Relaxed point defects in Fe2CoSn3 (Cmmm)

Each is one defect in a periodic cell, named by the atoms that it adds and removes. Nearby atoms may have rearranged, and its site needn't be the most stable one. Unless it was free, the lattice is the bulk crystal's, which may come from another functional.

One interstitial H atom (Co6Fe12HSn18, net moment 40.5 μB), relaxed in r2SCAN with the lattice free:
37
Lattice="0 0 9.0112 0 -9.2003 0 7.954 4.6002 -4.5056" pbc="T T T"
Sn 7.894 -3.031 -2.26
Sn 5.245 -1.515 -2.26
Sn 5.245 1.529 -2.26
Sn 7.894 3.045 -2.26
Fe 1.298 -6.888 -0.003
Fe 3.946 -6.888 -0.003
Co 2.622 -4.593 -0.019
Sn 5.273 -4.593 -0.019
Co 7.923 -4.593 -0.019
Fe 1.298 -2.298 -0.003
Fe 3.946 -2.298 -0.003
Fe 6.599 -2.293 -0.007
Co 5.275 0.007 0.004
Sn 7.925 0.007 0.004
Fe 6.599 2.307 -0.007
Sn 2.622 0.007 0.311
Sn 2.622 -6.104 2.245
Sn 2.622 -3.082 2.245
Sn 7.953 -3.071 2.245
Sn 5.303 -1.555 2.245
H 2.622 0.007 2.245
Sn 5.303 1.569 2.245
Sn 7.953 3.085 2.245
Sn 2.622 0.007 4.18
Fe 1.298 -6.888 4.493
Fe 3.946 -6.888 4.493
Co 2.622 -4.593 4.51
Sn 5.273 -4.593 4.509
Co 7.923 -4.593 4.509
Fe 1.298 -2.298 4.493
Fe 3.946 -2.298 4.493
Fe 6.599 -2.293 4.498
Co 5.275 0.007 4.487
Sn 7.925 0.007 4.487
Fe 6.599 2.307 4.498
Sn 2.622 -6.145 6.751
Sn 2.622 -3.04 6.751

One interstitial O atom (Co12Fe24OSn36, net moment 81.3 μB), relaxed in r2SCAN with the lattice free:
73
Lattice="10.5363 0 0.0001 -5.2681 -9.2286 0 0.0001 0 -13.591" pbc="T T T"
Fe -3.933 -6.903 -13.588
Fe 3.952 -6.929 -13.589
Co 2.616 -4.618 -13.574
Sn 5.241 -4.618 -13.586
Fe 3.952 -2.307 -13.589
Fe 6.603 -2.334 -13.588
Sn -0.017 -4.618 -13.334
Sn 0.002 -7.759 -11.324
Sn 5.297 -7.662 -11.324
Sn 2.631 -6.173 -11.324
Sn -2.532 -6.121 -11.324
O -0.526 -4.618 -11.324
Sn 2.631 -3.064 -11.324
Sn 8.005 -3.116 -11.324
Sn 5.297 -1.575 -11.324
Sn 0.003 -1.478 -11.324
Sn -0.017 -4.618 -9.314
Co 5.258 -9.206 -9.05
Fe -3.933 -6.903 -9.059
Fe 1.304 -6.942 -9.055
Fe 3.952 -6.929 -9.058
Co 2.616 -4.618 -9.073
Sn 5.241 -4.618 -9.061
Fe 1.304 -2.294 -9.055
Fe 3.952 -2.307 -9.058
Fe 6.603 -2.334 -9.059
Sn 2.622 -0.007 -9.055
Co 5.258 -0.031 -9.05
Sn 7.89 -0.001 -9.055
Fe -1.316 -6.96 -9.023
Co 7.863 -4.618 -8.989
Fe 9.22 -2.277 -9.023
Sn 0.001 -7.704 -6.79
Sn 5.261 -7.69 -6.79
Sn -2.637 -6.157 -6.776
Sn 2.621 -6.149 -6.805
Sn 2.621 -3.088 -6.805
Sn 7.899 -3.08 -6.776
Sn 0.001 -1.533 -6.79
Sn 5.261 -1.547 -6.79
Sn 2.629 -9.224 -4.528
Fe -1.32 -6.932 -4.528
Fe 1.315 -6.912 -4.528
Fe 3.934 -6.913 -4.528
Fe 6.575 -6.936 -4.528
Sn -0.019 -4.618 -4.528
Co 2.625 -4.618 -4.528
Sn 5.275 -4.618 -4.528
Co 7.897 -4.618 -4.528
Fe 1.315 -2.325 -4.528
Fe 3.934 -2.324 -4.528
Fe 6.575 -2.301 -4.528
Fe 9.217 -2.305 -4.528
Sn 2.629 -0.013 -4.528
Co 5.261 0 -4.528
Co 10.529 -0.008 -4.528
Sn 0.001 -7.704 -2.266
Sn 5.261 -7.69 -2.266
Sn -2.637 -6.157 -2.281
Sn 2.621 -6.149 -2.252
Sn 2.621 -3.088 -2.252
Sn 7.899 -3.08 -2.281
Sn 0.001 -1.533 -2.266
Sn 5.261 -1.547 -2.266
Co 7.863 -4.618 -0.067
Co 5.258 -9.206 -0.006
Fe -1.316 -6.96 -0.034
Fe 1.304 -6.942 -0.001
Fe 1.304 -2.294 -0.001
Fe 9.22 -2.277 -0.033
Sn 2.622 -0.007 -0.001
Co 5.258 -0.031 -0.006
Sn 7.89 -0.001 -0.001

One interstitial N atom (Co12Fe24NSn36, net moment 80.6 μB), relaxed in r2SCAN with the lattice free:
73
Lattice="10.5127 0 0.0001 -5.2564 -9.2543 0 0.0001 0 -13.6025" pbc="T T T"
Fe -3.899 -6.908 -13.586
Fe 1.301 -6.949 -13.601
Fe 3.954 -6.947 -13.596
Co 2.592 -4.631 -13.577
Fe 6.614 -2.355 -13.585
Fe 1.301 -2.314 -13.601
Fe 3.954 -2.315 -13.596
Sn -0.061 -4.631 -13.318
Sn 0.03 -7.822 -11.333
Sn 5.28 -7.67 -11.333
Sn -2.46 -6.16 -11.333
Sn 2.622 -6.185 -11.333
N -0.852 -4.631 -11.333
Sn 2.622 -3.077 -11.333
Sn 8.053 -3.103 -11.333
Sn 5.28 -1.593 -11.333
Sn 0.03 -1.44 -11.333
Sn -0.061 -4.631 -9.348
Co 5.248 -9.213 -9.056
Fe -3.899 -6.908 -9.081
Fe 1.301 -6.949 -9.065
Fe 3.954 -6.947 -9.07
Co 2.592 -4.631 -9.09
Sn 5.223 -4.631 -9.058
Fe 6.614 -2.355 -9.081
Fe 1.301 -2.314 -9.065
Fe 3.954 -2.315 -9.07
Co 5.248 -0.049 -9.056
Sn 2.614 -9.244 -9.039
Fe -1.294 -7.011 -9.013
Fe 9.218 -2.251 -9.013
Sn 2.614 -0.018 -9.039
Co 7.805 -4.631 -8.916
Sn 0.012 -7.738 -6.791
Sn 5.252 -7.708 -6.798
Sn -2.627 -6.179 -6.773
Sn 2.617 -6.161 -6.816
Sn 2.617 -3.101 -6.816
Sn 7.885 -3.084 -6.773
Sn 5.252 -1.554 -6.798
Sn 0.012 -1.524 -6.791
Sn 2.629 -9.244 -4.532
Fe -3.951 -6.963 -4.532
Fe -1.314 -6.954 -4.532
Fe 1.321 -6.925 -4.532
Fe 3.926 -6.924 -4.532
Co -2.627 -4.631 -4.532
Sn -0.023 -4.631 -4.532
Co 2.622 -4.631 -4.532
Sn 5.278 -4.631 -4.532
Fe 1.321 -2.338 -4.532
Fe 3.926 -2.338 -4.532
Fe 6.562 -2.3 -4.532
Fe 9.199 -2.309 -4.532
Co -0.001 -0.004 -4.532
Sn 2.63 -0.019 -4.532
Co 5.255 -0.004 -4.532
Sn 0.012 -7.738 -2.273
Sn 5.252 -7.708 -2.266
Sn -2.627 -6.179 -2.291
Sn 7.885 -3.084 -2.291
Sn 5.252 -1.554 -2.266
Sn 0.012 -1.524 -2.273
Sn 2.617 -6.161 -2.248
Sn 2.617 -3.101 -2.248
Fe -1.294 -7.011 -0.051
Co 7.805 -4.631 -0.147
Fe 9.218 -2.251 -0.051
Sn 2.614 -9.244 -0.025
Co 5.248 -9.213 -0.008
Sn 5.223 -4.631 -0.005
Sn 2.614 -0.018 -0.025
Co 5.248 -0.049 -0.008

One interstitial He atom (Co12Fe24HeSn36, net moment 82.6 μB), relaxed in r2SCAN with the lattice free:
73
Lattice="-10.568 0 0 -5.284 9.2121 0 0 0 -13.5721" pbc="T T T"
Fe -3.97 2.313 -13.57
Fe -1.328 2.312 -13.57
Sn -10.575 4.616 -13.564
Sn -5.291 4.616 -13.564
Fe -9.254 6.919 -13.57
Fe -6.611 6.919 -13.57
He -7.934 0.01 -11.31
Sn -10.577 1.545 -11.31
Sn -5.289 1.545 -11.31
Sn -7.933 3.083 -11.31
Sn -2.649 3.08 -11.31
Sn -13.217 6.147 -11.31
Sn -7.933 6.151 -11.31
Sn -10.572 7.686 -11.31
Sn -5.293 7.686 -11.31
Fe -3.97 2.313 -9.051
Fe -1.328 2.312 -9.051
Sn -10.575 4.616 -9.056
Sn -5.291 4.616 -9.056
Fe -9.254 6.919 -9.051
Fe -6.611 6.919 -9.051
Co -10.57 0.01 -9.046
Co -5.296 0.009 -9.046
Sn -2.649 0.01 -9.041
Fe -9.253 2.308 -9.045
Fe -6.613 2.308 -9.046
Co -7.933 4.616 -9.047
Co -2.649 4.615 -9.047
Fe -14.537 6.923 -9.046
Fe -11.897 6.923 -9.046
Sn -7.933 0.01 -8.749
Sn -5.282 1.55 -6.781
Sn -10.583 1.55 -6.781
Sn -7.933 3.092 -6.78
Sn -2.649 3.08 -6.788
Sn -13.216 6.138 -6.78
Sn -7.932 6.151 -6.788
Sn -10.566 7.681 -6.781
Sn -5.299 7.681 -6.781
Sn -7.932 0.009 -4.524
Co -5.286 0.009 -4.524
Sn -2.648 0.009 -4.524
Co -0.011 0.009 -4.524
Fe -9.254 2.315 -4.524
Fe -6.611 2.315 -4.524
Fe -3.967 2.314 -4.524
Fe -1.33 2.314 -4.524
Sn -10.574 4.615 -4.524
Co -7.932 4.62 -4.524
Sn -5.29 4.615 -4.524
Co -2.648 4.611 -4.524
Fe -11.895 6.915 -4.524
Fe -9.251 6.916 -4.524
Fe -6.614 6.915 -4.524
Fe -3.97 6.915 -4.524
Sn -5.282 1.55 -2.267
Sn -10.583 1.55 -2.267
Sn -7.933 3.092 -2.268
Sn -2.649 3.08 -2.26
Sn -13.216 6.138 -2.268
Sn -7.932 6.151 -2.26
Sn -10.566 7.681 -2.267
Sn -5.299 7.681 -2.267
Sn -7.933 0.01 -0.3
Co -10.57 0.01 -0.002
Co -5.296 0.009 -0.002
Sn -2.649 0.01 -0.007
Fe -9.253 2.308 -0.003
Fe -6.613 2.308 -0.002
Co -7.933 4.616 -0.001
Co -2.649 4.615 -0.001
Fe -14.537 6.923 -0.002
Fe -11.897 6.923 -0.002

One interstitial B atom (BCo12Fe24Sn36, net moment 81 μB), relaxed in r2SCAN with the lattice free:
73
Lattice="10.571 0 0 -5.2855 -9.2154 0.0551 0 0.0731 -13.5106" pbc="T T T"
Fe 3.962 -6.77 -13.454
Fe 6.613 -6.77 -13.454
Co 5.287 0.062 -13.481
Sn -2.609 -9.047 -13.445
Sn 2.612 -9.047 -13.445
Fe -1.258 -6.693 -13.347
Fe 1.261 -6.693 -13.347
B 0.002 -5.535 -12.09
Sn 2.628 -2.987 -11.277
Sn 7.946 -2.987 -11.277
Sn 0.002 -1.434 -11.286
Sn 0.002 -7.82 -11.156
Sn 5.287 -7.613 -11.212
Sn -2.675 -6.071 -11.208
Sn 2.679 -6.071 -11.208
Sn 5.287 -1.578 -11.241
Sn 0.002 -4.654 -9.796
Co -2.619 -4.589 -9.003
Co 2.622 -4.589 -9.003
Fe -1.301 -2.323 -9.03
Fe 1.304 -2.323 -9.03
Fe 3.954 -2.3 -8.995
Fe 6.621 -2.3 -8.995
Co 0.002 0.03 -9.018
Co 5.287 -0.021 -8.962
Fe -3.956 -6.894 -8.95
Fe -1.323 -6.902 -8.947
Fe 1.326 -6.902 -8.947
Fe 3.959 -6.894 -8.95
Sn 5.287 -4.591 -8.918
Sn 2.635 0.006 -8.911
Sn 7.939 0.006 -8.911
Sn 0.002 -1.548 -6.766
Sn 5.287 -1.529 -6.751
Sn 5.287 -7.652 -6.71
Sn 0.002 -7.626 -6.686
Sn -2.599 -6.099 -6.708
Sn 2.602 -6.098 -6.708
Sn 2.598 -3.082 -6.749
Sn 7.976 -3.082 -6.749
Sn -2.646 -9.184 -4.534
Co 0.002 -9.186 -4.453
Sn 2.649 -9.184 -4.534
Co 5.287 -9.163 -4.48
Fe 3.96 -6.87 -4.469
Fe 6.614 -6.87 -4.469
Co -2.639 -4.579 -4.459
Co 2.643 -4.579 -4.459
Sn 5.287 -4.57 -4.518
Fe -1.311 -2.277 -4.493
Fe 1.314 -2.277 -4.493
Fe 3.965 -2.27 -4.521
Fe 6.609 -2.27 -4.521
Fe -1.318 -6.883 -4.42
Fe 1.321 -6.883 -4.42
Sn 0.002 -4.576 -3.916
Sn 2.688 -2.99 -2.26
Sn 7.887 -2.99 -2.26
Sn 5.287 -1.474 -2.256
Sn 0.002 -1.393 -2.274
Sn 5.287 -7.608 -2.203
Sn -2.656 -6.134 -2.188
Sn 2.659 -6.134 -2.188
Sn 0.002 -7.682 -2.137
Sn 0.002 -4.475 -0.759
Co 5.287 -9.144 0.039
Sn 5.287 -4.565 0.016
Co 2.665 -4.519 -0.009
Co 7.91 -4.519 -0.009
Fe 3.96 -2.254 -0.005
Fe 6.615 -2.254 -0.005
Fe 1.325 -2.211 -0.021
Fe 9.249 -2.211 -0.021

One interstitial Cu atom (Co12CuFe24Sn36, net moment 82.5 μB), relaxed in r2SCAN with the lattice free:
73
Lattice="10.5625 0 0 -5.2812 -9.2007 0 0 0 -13.584" pbc="T T T"
Co -5.217 -9.194 -13.58
Co -0.025 -9.194 -13.58
Sn 2.66 -9.194 -13.554
Fe -3.922 -6.945 -13.582
Fe -1.319 -6.945 -13.582
Fe 1.339 -6.896 -13.566
Fe 3.981 -6.896 -13.566
Co -2.621 -4.586 -13.567
Sn 0.02 -4.594 -13.562
Co 2.66 -4.603 -13.567
Sn 5.301 -4.594 -13.562
Fe -1.3 -2.292 -13.566
Fe 6.62 -2.292 -13.566
Fe 1.359 -2.243 -13.582
Fe 3.962 -2.243 -13.582
Cu -2.621 -9.186 -12.188
Sn 0.007 -7.671 -11.313
Sn 5.314 -7.671 -11.313
Sn -2.621 -6.146 -11.325
Sn 2.66 -6.125 -11.309
Sn 7.942 -3.063 -11.309
Sn 2.66 -3.042 -11.326
Sn 0.033 -1.517 -11.313
Sn 5.288 -1.517 -11.313
Sn -2.621 -9.194 -9.383
Sn 2.66 -9.195 -9.056
Co -2.621 -4.605 -9.05
Co 2.66 -4.584 -9.05
Co -5.274 -9.195 -9.029
Co 0.032 -9.195 -9.029
Fe -3.945 -6.894 -9.038
Fe -1.297 -6.894 -9.038
Fe 1.336 -6.894 -9.045
Fe 3.984 -6.894 -9.045
Sn 0.02 -4.594 -9.04
Sn 5.301 -4.594 -9.04
Fe -1.297 -2.294 -9.045
Fe 1.336 -2.294 -9.038
Fe 3.984 -2.294 -9.038
Fe 6.618 -2.294 -9.045
Sn 0.003 -7.674 -6.78
Sn 5.318 -7.674 -6.78
Sn -2.621 -6.151 -6.777
Sn 2.66 -6.126 -6.795
Sn 7.942 -3.063 -6.795
Sn 2.66 -3.038 -6.777
Sn 0.037 -1.514 -6.78
Sn 5.284 -1.514 -6.78
Co -5.27 -9.195 -4.513
Co 0.028 -9.195 -4.513
Sn 2.66 -9.195 -4.545
Fe -3.94 -6.887 -4.516
Fe -1.302 -6.887 -4.516
Fe 1.342 -6.895 -4.54
Fe 3.979 -6.895 -4.54
Co -2.621 -4.573 -4.544
Sn 0.02 -4.594 -4.544
Co 2.66 -4.616 -4.544
Sn 5.301 -4.594 -4.544
Fe -1.302 -2.294 -4.54
Fe 1.341 -2.301 -4.516
Fe 3.979 -2.301 -4.516
Fe 6.623 -2.294 -4.54
Sn -2.621 -9.194 -4.107
Sn 0.064 -7.628 -2.264
Sn 5.257 -7.628 -2.264
Sn 2.66 -6.137 -2.258
Sn -2.621 -6.049 -2.263
Sn 2.66 -3.14 -2.263
Sn 7.942 -3.051 -2.258
Sn -0.025 -1.56 -2.264
Sn 5.345 -1.56 -2.264
Sn -2.621 -9.195 -1.106

One interstitial F atom (Co12FFe24Sn36, net moment 81.7 μB), relaxed in r2SCAN with the lattice free:
73
Lattice="10.561 0 0 -5.2805 -9.2162 -0.0022 0 0.0032 -13.5805" pbc="T T T"
Fe -3.959 -6.933 -13.578
Fe 3.962 -6.933 -13.578
Fe 3.962 -2.327 -13.577
Fe 6.602 -2.327 -13.577
Co 0.002 -0.011 -13.577
Co 5.282 -0.033 -13.577
Sn 0.002 -4.63 -13.476
Sn 5.282 -4.63 -13.529
Sn 2.642 -0.022 -13.537
Sn 7.922 -0.022 -13.537
Sn 0.002 -7.724 -11.309
Sn 5.282 -7.699 -11.309
Sn -2.645 -6.176 -11.309
Sn 2.648 -6.176 -11.309
F 0.002 -4.631 -11.308
Sn 2.648 -3.085 -11.308
Sn 7.916 -3.085 -11.308
Sn 5.282 -1.563 -11.308
Sn 0.002 -1.537 -11.308
Sn 0.002 -4.631 -9.14
Sn 5.282 -4.631 -9.087
Sn 2.642 -0.023 -9.077
Sn 7.922 -0.023 -9.077
Fe -3.959 -6.934 -9.04
Fe -1.318 -6.948 -9.034
Fe 1.321 -6.948 -9.034
Fe 3.962 -6.934 -9.04
Co -2.641 -4.631 -9.035
Co 2.644 -4.631 -9.035
Fe -1.318 -2.314 -9.033
Fe 1.321 -2.314 -9.033
Fe 3.962 -2.328 -9.039
Fe 6.602 -2.328 -9.039
Co 0.002 -0.012 -9.038
Co 5.282 -0.034 -9.038
Sn 0.002 -7.71 -6.781
Sn 5.282 -7.703 -6.78
Sn -2.64 -6.169 -6.78
Sn 2.643 -6.169 -6.78
Sn 2.643 -3.095 -6.779
Sn 7.921 -3.095 -6.779
Sn 0.002 -1.554 -6.78
Sn 5.282 -1.56 -6.778
Fe -3.957 -6.936 -4.519
Fe -1.318 -6.933 -4.519
Fe 1.321 -6.933 -4.519
Fe 3.96 -6.936 -4.519
Co -2.638 -4.632 -4.518
Sn 0.002 -4.632 -4.519
Co 2.641 -4.632 -4.518
Sn 5.282 -4.632 -4.519
Fe -1.318 -2.331 -4.517
Fe 1.321 -2.331 -4.517
Fe 3.96 -2.329 -4.517
Fe 6.604 -2.329 -4.517
Co 0.002 -0.028 -4.517
Sn 2.642 -0.024 -4.517
Co 5.282 -0.02 -4.517
Sn 7.922 -0.024 -4.517
Sn 0.002 -7.711 -2.256
Sn 5.282 -7.704 -2.258
Sn -2.64 -6.17 -2.257
Sn 2.643 -6.17 -2.257
Sn 2.643 -3.096 -2.256
Sn 7.921 -3.096 -2.256
Sn 0.002 -1.555 -2.255
Sn 5.282 -1.561 -2.257
Fe -1.318 -6.95 -0.003
Fe 1.321 -6.95 -0.003
Co -2.64 -4.633 -0.001
Co 2.644 -4.633 -0.001
Fe -1.318 -2.316 -0.002
Fe 1.321 -2.316 -0.002

One interstitial C atom (CCo12Fe24Sn36, net moment 78.1 μB), relaxed in r2SCAN with the lattice free:
73
Lattice="10.5584 0 0 -5.2792 -9.2489 -0.0103 0 -0.0152 -13.6322" pbc="T T T"
C 0.002 -7.864 -12.851
Sn 5.281 -7.694 -11.386
Sn -2.609 -6.174 -11.391
Sn 2.612 -6.174 -11.391
Sn 2.63 -3.092 -11.37
Sn 7.931 -3.092 -11.37
Sn 5.281 -1.553 -11.397
Sn 0.002 -1.52 -11.38
Sn 0.002 -7.742 -10.798
Co 5.281 -9.232 -9.105
Fe 3.992 -6.96 -9.094
Fe 6.57 -6.96 -9.094
Co 2.638 -4.585 -9.085
Sn 5.281 -4.649 -9.102
Co 7.923 -4.585 -9.085
Fe 3.943 -2.362 -9.095
Fe 6.619 -2.362 -9.095
Fe 1.313 -2.277 -9.105
Fe 9.249 -2.277 -9.105
Sn -2.594 -9.237 -9.023
Sn 2.597 -9.237 -9.023
Fe -1.507 -6.799 -9.011
Fe 1.511 -6.799 -9.011
Sn 0.002 -4.602 -9.02
Co 5.281 -0.238 -9.013
Sn 0.002 -7.724 -6.924
Sn 5.281 -7.708 -6.806
Sn -2.668 -6.149 -6.792
Sn 2.671 -6.149 -6.792
Sn 2.628 -3.082 -6.822
Sn 7.934 -3.082 -6.822
Sn 5.281 -1.577 -6.818
Sn 0.002 -1.531 -6.826
Sn -2.638 -9.252 -4.592
Co 0.002 -9.252 -4.61
Sn 2.641 -9.252 -4.592
Fe -1.312 -6.949 -4.58
Fe 1.315 -6.949 -4.58
Co -2.639 -4.628 -4.55
Sn 0.002 -4.64 -4.598
Co 2.642 -4.628 -4.55
Sn 5.281 -4.63 -4.577
Fe -1.309 -2.317 -4.556
Fe 1.312 -2.317 -4.556
Fe 3.958 -2.317 -4.565
Fe 6.603 -2.317 -4.565
Fe -3.959 -6.944 -4.55
Fe 3.963 -6.944 -4.55
Co 0.002 -0.012 -4.55
Sn 0.002 -7.727 -2.352
Sn 5.281 -7.711 -2.289
Sn -2.65 -6.154 -2.299
Sn 2.653 -6.154 -2.299
Sn 2.629 -3.086 -2.296
Sn 7.932 -3.086 -2.296
Sn 5.281 -1.586 -2.327
Sn 0.002 -1.532 -2.293
Co 5.281 -0.098 -0.236
Sn -2.6 -9.243 -0.07
Sn 2.603 -9.243 -0.07
Fe -1.318 -6.885 -0.132
Fe 1.321 -6.885 -0.132
Co 5.281 -9.24 -0.039
Fe -3.946 -6.949 -0.016
Fe 3.949 -6.949 -0.016
Sn 5.281 -4.653 -0.032
Sn 0.002 -4.606 -0.027
Co 2.66 -4.582 -0.022
Co 7.902 -4.582 -0.022
Fe 3.949 -2.35 -0.023
Fe 6.612 -2.35 -0.023
Fe 1.316 -2.288 -0.021
Fe 9.246 -2.288 -0.021
